Relaxed structures from a DFT study of the gas-phase abstraction Rh(EtCp)(chd) + H → Rh(cyclo[C(CH2CH2)CHCHCHCH])(chd) + H2; chd: 1,3-cyclohexadiene

They can include metastable forms and fragments. Learned potentials proposed many of the starting structures.

A free molecule (13 C, 16 H and 1 Rh atoms, doublet), relaxed in ωB97X-D3(BJ):
30
pbc="F F F"
Rh 0.105 0.311 0.566
C 1.663 0.421 -2.817
H 2.081 0.294 -3.82
H 2.155 -0.076 -1.976
C 0.346 1.092 -2.625
H 0.25 1.938 -3.332
H -0.48 0.401 -2.894
C 0.102 1.587 -1.223
C 1.081 2.154 -0.345
H 2.144 2.25 -0.565
C 0.432 2.533 0.86
H 0.903 2.984 1.732
C -0.964 2.231 0.721
H -1.731 2.415 1.473
C -1.18 1.681 -0.575
H -2.136 1.384 -1.004
C 0.837 -0.998 2.022
H 1.577 -0.665 2.753
C 1.217 -1.448 0.716
H 2.264 -1.483 0.403
C 0.106 -1.665 -0.166
H 0.355 -1.8 -1.225
C -1.127 -2.416 0.309
H -1.942 -2.249 -0.413
H -0.926 -3.503 0.305
C -1.538 -1.929 1.709
H -2.556 -1.51 1.689
H -1.56 -2.764 2.433
C -0.579 -0.854 2.194
H -0.899 -0.316 3.094
